Relaxed point defects in Li2CdSnS4 (Pmn21)

Each is one defect in a periodic cell, named by the atoms that it adds and removes. Nearby atoms may have rearranged, and its site needn't be the most stable one. Unless it was free, the lattice is the bulk crystal's, which may come from another functional.

Ag in place of one Cd atom (AgCd5Li12S24Sn6, charge +1), relaxed in r2SCAN:
48
Lattice="0 6.9821 -6.5368 8.0019 0 -6.5368 -8.0019 -6.9821 -6.5368" pbc="T T T"
Li -2.097 -1.184 -16.346
S -0.046 -2.099 -15.53
S -2.283 1.01 -15.373
S 1.729 2.103 -15.353
Cd -3.959 -2.441 -13.063
Sn 0.032 -2.303 -13.137
Cd 4.122 4.671 -13.057
Li -2.033 1.163 -12.983
Li 1.949 1.189 -12.921
S 0.014 -4.607 -12.59
S -6.011 -1.107 -12.273
S 1.995 -1.147 -12.332
S -1.888 -1.157 -12.246
S 3.97 2.249 -12.243
S 6.139 5.942 -12.227
S -4.031 2.221 -12.124
S -0.033 2.238 -12.143
Ag -0.741 -4.945 -10.356
Li -6.009 -1.561 -9.958
Li 2.166 -1.17 -9.906
Li -2.292 -1.003 -9.926
Sn -4.078 -4.776 -9.841
Sn 3.926 2.289 -9.833
Sn -3.987 2.63 -9.779
Li 2.027 5.826 -9.745
Cd -0.07 2.358 -9.585
S -3.988 -2.46 -9.141
S 4.219 -2.1 -9.105
S 5.889 1.123 -9.091
S 3.967 4.552 -9.075
S -6.057 -5.817 -9.004
S 2.026 1.057 -8.966
S 0.015 4.793 -8.961
S 0.712 -3.063 -8.856
S -2.283 1.192 -8.889
Li 6.001 1.196 -6.66
Li -5.991 -5.798 -6.57
Cd -3.957 -2.446 -6.606
Sn 0.026 4.746 -6.556
Li -1.983 1.228 -6.463
Li 1.95 1.16 -6.524
Sn 0.213 -2.535 -6.417
S -1.762 -1.227 -6.035
S 0.003 2.455 -5.843
S 2.003 -1.161 -5.672
S 3.98 2.139 -5.708
Li -1.825 -1.071 -3.527
Cd -0.088 2.474 -3.273

Ag in place of one Cd atom (AgCd5Li12S24Sn6, charge +3), relaxed in r2SCAN:
48
Lattice="0 6.9821 -6.5368 8.0019 0 -6.5368 -8.0019 -6.9821 -6.5368" pbc="T T T"
Li -1.92 -1.345 -16.368
S 0.146 -2.27 -15.596
S -2.116 1.002 -15.628
Sn 0.061 -2.271 -13.226
Li -1.976 1.121 -13.174
Cd -3.974 -2.503 -13.122
Cd 4.033 4.557 -12.904
S -1.889 -1.183 -12.383
S 2.02 -1.189 -12.429
S -0.096 2.471 -12.381
S 0.058 -4.624 -12.303
S -5.987 -1.268 -12.174
Li 1.916 1.185 -12.222
S -3.988 2.164 -12.172
S 4.053 2.152 -12.214
S 6.145 5.745 -12.207
S 0.788 -4.475 -10.438
Li 1.981 -1.378 -10.031
Li -2.012 -0.972 -10.026
Sn -3.427 2.661 -9.962
Sn -4.154 -4.986 -9.902
Li -5.747 -1.541 -9.823
Sn 4.085 2.278 -9.811
Cd 0.172 2.423 -9.784
Li 1.987 5.739 -9.744
Ag -1.181 -3.786 -9.298
S 2.138 0.984 -9.186
S -3.54 -2.725 -9.075
S 4.01 4.566 -9.115
S 3.912 -2.341 -8.979
S -6.051 -5.931 -8.881
S -1.992 1.153 -8.945
S -0.034 4.761 -8.913
S -0.065 -1.769 -8.797
S 5.988 1.198 -8.834
Li 2.011 1.072 -6.725
Cd -3.878 -2.412 -6.55
Li -5.947 -6.032 -6.476
Li -1.948 1.146 -6.457
Sn 0.058 4.582 -6.513
Sn 0.011 -2.174 -6.378
Li 5.967 0.998 -6.423
S 0.087 2.275 -5.888
S 3.968 2.08 -5.735
S 1.99 -1.098 -5.636
S -1.97 -1.117 -5.532
Cd -0.028 2.301 -3.38
Li -2.025 -1.063 -3.08

Ag in place of one Cd atom (AgCd5Li12S24Sn6, charge -3), loosely relaxed in r2SCAN:
48
Lattice="0 6.9821 -6.5368 8.0019 0 -6.5368 -8.0019 -6.9821 -6.5368" pbc="T T T"
Li -2.05 -1.149 -16.32
S -0.005 -2.258 -15.502
S -2.069 1.138 -15.49
S 2.085 1.169 -15.442
Sn 0.009 -2.373 -13.1
Li -1.987 1.151 -13.092
Cd 4.102 4.596 -13.096
Cd -4.047 -2.29 -12.969
Li 1.987 1.185 -13.048
S 0.023 -4.617 -12.361
S -0.018 2.368 -12.405
S -1.866 -1.143 -12.234
S 1.914 -1.147 -12.244
S -3.96 2.221 -12.211
S 3.999 2.189 -12.188
S -5.852 -0.903 -12.065
S 5.927 5.938 -12.134
Li 2.042 5.815 -9.906
Sn -3.98 -4.723 -9.797
Ag 0.002 -4.57 -9.801
Li -2.005 -1.205 -9.774
Li 1.971 -1.217 -9.763
Sn -4.024 2.262 -9.803
Sn 3.991 2.308 -9.779
Cd -0.015 2.482 -9.839
Li -5.977 -1.114 -9.749
S -0.014 4.889 -9.394
S -4.017 -2.421 -9.089
S 4.007 -2.413 -9.126
S -2.05 1.141 -9
S 2.042 1.141 -8.995
S 3.982 4.582 -9.025
S -5.897 -5.881 -8.934
S -0.021 -2.173 -8.892
S 5.872 1.109 -8.902
Cd -4.028 -2.399 -6.55
Sn 0.079 4.688 -6.615
Li -5.971 -5.774 -6.495
Sn -0.015 -2.283 -6.503
Li 1.975 1.128 -6.5
Li -1.979 1.16 -6.54
Li 5.984 1.165 -6.431
S 1.998 -1.189 -5.781
S -2.011 -1.116 -5.784
S -0.015 2.093 -5.733
S 3.978 2.257 -5.666
Li -2.053 -1.155 -3.369
Cd -0.011 2.272 -3.292

Ag in place of one Cd atom (AgCd5Li12S24Sn6, charge -2, atomic moments summing to 0.7 μB), relaxed in r2SCAN:
48
Lattice="0 6.9821 -6.5368 8.0019 0 -6.5368 -8.0019 -6.9821 -6.5368" pbc="T T T"
Li -2.038 -1.137 -16.325
S -0.007 -2.216 -15.507
S -2.072 1.137 -15.498
S 2.089 1.144 -15.482
Sn 0.012 -2.354 -13.099
Li -1.974 1.164 -13.094
Li 1.985 1.178 -13.079
Cd 4.028 4.602 -13.08
Cd -4.009 -2.335 -13.021
S 0.02 -4.607 -12.387
S -0.001 2.392 -12.371
S 1.924 -1.141 -12.252
S -1.886 -1.139 -12.246
S -5.962 -1.027 -12.181
S -3.967 2.204 -12.207
S 3.999 2.192 -12.204
S 5.955 5.918 -12.187
Sn -3.973 -4.705 -9.798
Ag 0.003 -4.61 -9.828
Li -2.004 -1.194 -9.786
Li 1.984 -1.204 -9.787
Li -5.984 -1.13 -9.788
Sn -4.019 2.275 -9.797
Sn 3.995 2.304 -9.8
Cd -0.006 2.459 -9.818
Li 2.021 5.813 -9.831
S -4.016 -2.403 -9.089
S 4.006 -2.4 -9.107
S 3.995 4.582 -9.063
S 0.003 4.842 -9.085
S -5.911 -5.86 -8.956
S -2.046 1.144 -8.988
S 2.058 1.14 -8.986
S -0.01 -2.19 -8.945
S 5.898 1.122 -8.941
Sn -0.014 -2.297 -6.577
Li -5.989 -5.785 -6.51
Cd -4.013 -2.398 -6.538
Li 1.986 1.138 -6.509
Li -1.981 1.151 -6.533
Li 6.006 1.191 -6.472
Sn 0.009 4.676 -6.524
S -0.005 2.216 -5.766
S 1.937 -1.174 -5.722
S -1.961 -1.142 -5.728
S 3.984 2.234 -5.672
Li -2.019 -1.175 -3.298
Cd -0.002 2.338 -3.265

Ag in place of one Cd atom (AgCd5Li12S24Sn6, charge +2, atomic moments summing to 0.7 μB), relaxed in r2SCAN:
48
Lattice="0 6.9821 -6.5368 8.0019 0 -6.5368 -8.0019 -6.9821 -6.5368" pbc="T T T"
Li -2.115 -1.143 -16.333
S -0.067 -2.086 -15.556
S -2.289 1.137 -15.36
S 1.906 1.949 -15.225
Sn 0.005 -2.242 -13.175
Cd -4.013 -2.463 -13.086
Cd 4.153 4.626 -13.074
Li -2.056 1.143 -12.943
Li 1.993 1.18 -12.798
S 0.035 -4.56 -12.556
S -1.939 -1.181 -12.264
S 1.966 -1.156 -12.313
S -6.018 -1.105 -12.26
S 4.033 2.227 -12.228
S 6.135 5.935 -12.215
S -4.05 2.21 -12.134
S -0.048 2.173 -12.128
Ag -0.871 -4.76 -10.388
Li -2.343 -0.97 -9.951
Li -6.033 -1.402 -9.916
Li 2.135 -1.183 -9.911
Sn -4.18 -4.721 -9.819
Sn 3.962 2.312 -9.828
Sn -3.908 2.615 -9.799
Li 1.987 5.795 -9.841
Cd -0.022 2.374 -9.556
S -4.041 -2.418 -9.133
S 4.19 -2.111 -9.121
S 5.918 1.146 -9.068
S 3.94 4.584 -9.09
S -6.107 -5.849 -9.011
S 0.723 -3.383 -8.957
S 2.067 1.063 -8.985
S -0.009 4.811 -8.967
S -2.227 1.187 -8.891
Li 6.021 1.159 -6.663
Li -5.987 -5.834 -6.56
Cd -4.002 -2.449 -6.598
Li 1.981 1.144 -6.558
Sn 0.03 4.752 -6.561
Li -1.931 1.214 -6.468
Sn 0.131 -2.619 -6.426
S -1.794 -1.258 -6.057
S 0.049 2.455 -5.871
S 1.959 -1.234 -5.823
S 4.02 2.13 -5.674
Li -1.853 -1.06 -3.52
Cd -0.098 2.495 -3.325

Ag in place of one Cd atom (AgCd11Li24S48Sn12, charge -1), relaxed in r2SCAN:
96
Lattice="8.0019 6.9821 -6.5368 -8.0019 6.9821 -6.5368 0 13.9642 6.5368" pbc="T T T"
Ag 0 16.329 -9.853
Li -2.011 12.809 -9.813
Li 2.015 12.809 -9.815
S -3.99 11.566 -9.108
S 3.994 11.566 -9.106
S 0.003 11.758 -8.974
S -2.08 15.08 -8.982
S 2.088 15.08 -8.987
S 0.001 18.749 -8.973
Sn 0.003 11.663 -6.568
Li -1.971 15.145 -6.576
Li 1.978 15.145 -6.583
Sn 0 18.652 -6.614
Sn 0.003 25.627 -6.565
Li -6.013 8.182 -6.537
Li -1.979 8.158 -6.546
Li 1.993 8.159 -6.543
Li 6.029 8.183 -6.53
Cd -4.01 11.573 -6.532
Cd 4.018 11.573 -6.529
Li -1.98 22.104 -6.549
Li 1.99 22.103 -6.548
S 0.007 9.375 -5.85
S 0.004 16.368 -5.835
S 0.005 23.336 -5.844
S -3.981 9.176 -5.695
S 3.995 9.177 -5.69
S -6.083 12.828 -5.733
S -1.918 12.832 -5.724
S 1.925 12.833 -5.726
S 6.091 12.827 -5.731
S -3.999 16.154 -5.699
S 4.005 16.154 -5.701
S -1.923 19.807 -5.707
S 1.926 19.806 -5.709
Li -2.019 5.81 -3.272
Li 2.022 5.811 -3.273
Sn -4.027 9.252 -3.279
Sn 4.036 9.253 -3.275
Cd 0.003 9.365 -3.285
Li -6.002 12.743 -3.28
Li 6.002 12.744 -3.277
Li -2.016 12.781 -3.281
Li 2.017 12.783 -3.282
Sn -3.997 16.255 -3.299
Sn 4.004 16.256 -3.3
Cd 0.003 16.356 -3.304
Li -2.012 19.759 -3.277
Li 2.014 19.761 -3.279
Sn -3.996 23.245 -3.292
Sn 4.007 23.244 -3.288
Cd 0.005 23.328 -3.279
S -3.986 11.56 -2.579
S 3.988 11.562 -2.577
S -4 18.544 -2.57
S 4.001 18.546 -2.572
S -2.056 8.118 -2.464
S 2.06 8.119 -2.463
S -5.916 15.077 -2.458
S 5.921 15.078 -2.459
S -2.071 22.069 -2.456
S 2.078 22.069 -2.454
S 0.002 4.802 -2.441
S 0.001 11.77 -2.426
S -2.069 15.093 -2.449
S 2.075 15.095 -2.449
S 0.002 18.744 -2.412
Sn 0.003 4.63 -0.025
Li -1.981 8.142 -0.024
Li 1.987 8.144 -0.023
Cd -4.023 11.571 -0.033
Cd 4.024 11.573 -0.029
Sn 0 11.655 -0.027
Li -1.983 15.13 -0.005
Li 1.99 15.132 -0.006
Cd -4.001 18.551 -0.011
Sn 0.002 18.629 -0.013
Cd 4.008 18.553 -0.014
S 0.008 2.369 0.657
S 0.003 9.367 0.701
S 0.003 16.343 0.717
S -1.928 12.818 0.811
S 1.929 12.82 0.812
S -3.999 16.155 0.844
S 4.008 16.156 0.84
S -6.071 19.813 0.805
S -1.924 19.81 0.814
S 1.929 19.809 0.813
S 6.078 19.812 0.807
Cd 0.002 9.343 3.262
Li -2.015 12.778 3.255
Li 2.017 12.778 3.255
Cd 0.004 16.368 3.295
S 0.002 11.751 4.103
S -2.077 15.083 4.081
S 2.087 15.084 4.077

Ag in place of one Cd atom (AgCd11Li24S48Sn12, atomic moments summing to 0.7 μB), relaxed in r2SCAN:
96
Lattice="8.0019 6.9821 -6.5368 -8.0019 6.9821 -6.5368 0 13.9642 6.5368" pbc="T T T"
Li -1.986 12.848 -9.784
Li 2.022 12.763 -9.815
Ag -0.02 16.326 -9.828
S -3.979 11.595 -9.097
S 4.008 11.566 -9.098
S 0.004 11.762 -8.952
S 2.059 15.052 -9.018
S -0.088 18.675 -8.983
S -2.046 15.176 -8.892
Li 1.984 15.135 -6.579
Sn -0.037 18.609 -6.567
Li -5.978 8.159 -6.546
Li -1.961 8.155 -6.545
Li 2.018 8.166 -6.531
Li 6.078 8.19 -6.491
Cd -4.009 11.578 -6.53
Cd 4.012 11.582 -6.537
Sn 0.008 11.661 -6.548
Li -1.989 15.136 -6.469
Li -1.982 22.12 -6.533
Li 1.983 22.119 -6.534
Sn 0.009 25.631 -6.546
S 0.023 9.371 -5.831
S 0.006 16.336 -5.806
S 1.897 19.796 -5.758
S 0.002 23.343 -5.826
S -3.969 9.177 -5.704
S 4.038 9.187 -5.662
S -1.92 12.82 -5.701
S 1.932 12.836 -5.714
S 6.086 12.85 -5.729
S -6.07 12.868 -5.721
S -4.008 16.169 -5.675
S 3.994 16.157 -5.687
S -1.935 19.808 -5.707
Li -2.018 5.814 -3.272
Li 2.029 5.817 -3.273
Sn -4.031 9.253 -3.298
Sn 4.023 9.323 -3.259
Cd -0.001 9.374 -3.271
Li -6.021 12.736 -3.284
Li -2.032 12.776 -3.258
Li 1.992 12.809 -3.271
Li 5.951 12.802 -3.292
Sn -4.016 16.247 -3.275
Sn 3.999 16.27 -3.286
Cd -0.002 16.355 -3.252
Li -2.028 19.758 -3.261
Li 2.005 19.766 -3.297
Sn 4.016 23.243 -3.27
Sn -3.983 23.268 -3.285
Cd 0.009 23.333 -3.266
S -4.023 11.551 -2.574
S 3.997 18.562 -2.568
S -2.075 8.119 -2.45
S 3.973 11.611 -2.548
S -4.016 18.534 -2.547
S -2.071 22.075 -2.452
S 0.007 4.807 -2.438
S 2.095 8.127 -2.447
S -0.007 11.771 -2.408
S -5.944 15.069 -2.443
S -2.084 15.089 -2.437
S 2.078 15.106 -2.427
S 5.923 15.101 -2.441
S -0.002 18.753 -2.412
S 2.086 22.07 -2.443
Sn 0.015 4.704 -0.032
Li -1.986 8.171 -0.009
Li 1.986 8.18 -0.006
Cd -4.001 11.57 -0.018
Cd 3.981 11.587 0.013
Sn -0.01 11.67 -0.007
Li -1.981 15.14 0.004
Li 1.993 15.15 0.013
Cd -3.992 18.543 0.01
Sn 0.004 18.647 -0.01
Cd 4.01 18.574 -0.006
S 0.102 2.445 0.735
S -0.002 9.382 0.712
S 0.002 16.358 0.709
S -1.937 12.837 0.833
S 1.91 12.846 0.838
S 4.011 16.177 0.85
S -6.061 19.814 0.818
S -1.923 19.814 0.822
S 1.93 19.82 0.822
S 6.089 19.824 0.831
S -3.995 16.147 0.864
Cd -0.001 9.372 3.272
Li -2.011 12.798 3.281
Li 2.016 12.793 3.279
Cd 0.013 16.369 3.27
S 0.002 11.767 4.125
S -2.055 15.108 4.12
S 2.092 15.112 4.083
